Relaxed surfaces of HgCd2SeS2 (Imm2)

Miller indices refer to the conventional cell with roughly a = 12.6 Å, b = 4.2 Å, c = 5.9 Å. A slab's termination, or an adsorbate's site, needn't be the most stable one. Unless it was free, the lattice is the bulk crystal's, which may come from another functional.

A (100) slab (4 Cd, 2 Hg, 4 S and 2 Se atoms), relaxed in r2SCAN+rVV10 with the first 4 atoms held:
12
Lattice="4.2068 0 0 0 5.9421 0 0 0 24.8631" pbc="T T F"
Cd 0 5.822 11.328
S 2.103 4.402 11.364
Se 0 1.382 13.499
Hg 2.103 2.995 13.499
Se 2.103 4.262 6.967
Hg 0 5.536 7.739
Cd 2.103 2.936 9.246
S 0 1.489 9.364
S 2.103 4.447 15.615
Cd 0 5.875 15.75
Cd 2.103 2.495 17.17
S 0 1.377 17.806

A (010) slab (10 Cd, 5 Hg, 10 S and 5 Se atoms), relaxed in r2SCAN+rVV10:
30
Lattice="5.9421 0 0 0 12.6181 0 0 0 22.7936" pbc="T T F"
Se 1.368 6.309 6.851
S 1.464 2.188 7.098
S 1.464 10.43 7.098
Hg 0.501 0 7.589
Cd 0.157 4.186 7.702
Cd 0.157 8.432 7.702
Hg 2.723 6.309 9.086
Se 4.305 0 9.217
Cd 2.77 2.151 9.27
S 4.251 4.222 9.337
S 4.251 8.396 9.337
Cd 2.77 10.467 9.27
Hg 5.806 0 11.397
S 1.34 2.135 11.397
Cd 5.729 4.163 11.397
Se 1.339 6.309 11.397
Cd 5.729 8.455 11.397
S 1.34 10.483 11.397
Cd 2.77 2.151 13.524
S 4.251 4.222 13.456
S 4.251 8.396 13.456
Cd 2.77 10.467 13.524
Se 4.305 0 13.577
Hg 2.723 6.309 13.708
Cd 0.157 4.186 15.091
Cd 0.157 8.432 15.091
Hg 0.501 0 15.205
S 1.464 2.188 15.695
S 1.464 10.43 15.695
Se 1.368 6.309 15.943

A (312) slab (10 Cd, 5 Hg, 10 S and 5 Se atoms), relaxed in r2SCAN+rVV10 with the first 6 atoms held:
30
Lattice="7.2839 0 0 -0.0059 10.3003 0 0 0 22.9244" pbc="T T F"
Se 3.686 2.641 11.44
Cd 1.203 6.942 11.394
Cd 6.179 3.509 11.462
S 6.12 6.046 11.491
S 1.206 9.479 11.459
Hg 3.63 10.293 11.53
Se 6.058 6.041 6.966
S 3.566 2.673 7.119
S 1.163 9.555 7.168
Cd 3.32 0.301 7.744
Cd 0.974 7.168 7.736
Hg 5.754 3.582 7.781
Cd 2.456 3.527 9.219
Cd 0.115 0.064 9.307
Hg 4.997 6.733 9.256
S 0.093 2.607 9.408
S 2.477 6.057 9.377
Se 4.93 9.422 9.377
S 0.087 2.598 13.513
Cd 0.067 0.053 13.583
Se 2.442 6.063 13.552
Cd 4.941 6.888 13.624
S 4.962 9.435 13.554
Hg 2.535 3.411 13.786
Cd 5.826 3.675 15.128
Cd 3.443 0.243 15.157
Hg 0.786 7.221 15.241
S 3.717 2.602 15.843
S 5.968 6.049 15.77
Se 1.134 9.672 15.9

A (310) slab (20 Cd, 10 Hg, 20 S and 10 Se atoms), relaxed in r2SCAN+rVV10:
60
Lattice="5.9421 0 0 0 17.8463 0 0 0 29.3483" pbc="T T F"
Hg 5.868 14.913 8.441
Cd 5.884 2.945 8.482
Se 4.148 13.186 8.541
Se 1.6 4.75 8.552
Cd 5.862 8.939 8.554
S 4.244 1.277 8.687
S 4.223 7.28 8.734
S 1.63 10.531 8.694
S 1.578 16.538 8.723
Hg 2.933 3.01 10.101
Hg 0.001 11.941 10.141
Cd 5.826 5.954 10.244
Cd 2.874 8.871 10.222
Cd 2.875 14.885 10.21
Cd 5.837 17.809 10.208
Se 1.38 1.551 11.709
S 4.401 4.44 11.702
S 1.395 7.415 11.693
Se 4.405 10.414 11.719
S 1.418 13.417 11.703
S 4.418 16.284 11.674
Cd 2.853 5.884 13.096
Hg 3.008 17.837 13.115
Cd 2.84 11.943 13.198
Cd 5.843 14.812 13.174
Cd 5.796 3.032 13.282
Hg 0.026 8.91 13.255
S 4.406 13.334 14.642
S 4.39 1.476 14.694
S 1.419 4.469 14.654
Se 4.349 7.389 14.684
S 1.435 10.458 14.706
Se 1.378 16.402 14.664
Cd 2.825 2.913 16.067
Cd 5.811 11.848 16.15
Hg 2.997 14.881 16.094
Hg 0.036 5.955 16.233
Cd 2.872 8.98 16.175
Cd 5.824 0.061 16.253
S 1.43 1.505 17.646
Se 4.351 4.394 17.639
S 4.39 10.374 17.645
Se 1.434 13.377 17.63
S 1.447 7.508 17.674
S 4.366 16.376 17.656
Cd 2.866 5.982 19.14
Cd 5.846 8.906 19.138
Cd 5.845 14.921 19.126
Cd 2.855 17.838 19.105
Hg 5.904 2.935 19.247
Hg 2.972 11.85 19.207
S 4.55 7.254 20.625
S 1.252 16.511 20.614
S 1.273 4.668 20.661
S 4.601 13.26 20.654
Se 4.572 1.195 20.797
Se 1.177 10.605 20.807
Cd 2.891 14.852 20.794
Cd 2.913 3 20.867
Hg 2.897 8.879 20.908

A (100) slab (8 Cd, 4 Hg, 8 S and 4 Se atoms), relaxed in r2SCAN+rVV10:
24
Lattice="4.2068 0 0 0 11.8842 0 0 0 26.9981" pbc="T T F"
Se 2.103 10.246 6.974
Hg 0 11.404 7.747
S 0 7.334 9.095
Cd 2.103 8.684 9.188
S 0 1.515 9.352
Cd 2.103 2.695 9.925
Cd 0 6.132 11.215
S 2.103 10.361 11.271
S 2.103 4.62 11.416
Cd 0 11.737 11.403
Se 0 1.487 13.499
Hg 2.103 3.155 13.499
Se 0 7.449 13.499
Hg 2.103 9.068 13.499
S 2.103 4.62 15.582
Cd 0 11.737 15.596
S 2.103 10.361 15.727
Cd 0 6.132 15.784
Cd 2.103 2.695 17.073
S 0 1.515 17.646
Cd 2.103 8.684 17.81
S 0 7.334 17.903
Hg 0 11.404 19.251
Se 2.103 10.246 20.024

A (100) slab (6 Cd, 3 Hg, 6 S and 3 Se atoms), relaxed in r2SCAN+rVV10 with the first 6 atoms held:
18
Lattice="4.2068 0 0 0 5.9421 0 0 0 31.1721" pbc="T T F"
Se 0 1.382 13.499
Hg 2.103 2.995 13.499
S 2.103 4.402 15.634
Cd 0 5.822 15.67
Cd 2.103 2.851 17.637
S 0 1.431 17.673
Se 2.103 4.202 6.956
Hg 0 5.467 7.754
Cd 2.103 2.85 9.214
S 0 1.416 9.379
S 2.103 4.348 11.317
Cd 0 5.778 11.381
Se 2.103 4.308 19.842
Hg 0 5.924 19.76
S 0 1.418 21.91
Cd 2.103 2.834 22.09
Cd 0 5.414 23.47
S 2.103 4.303 24.123
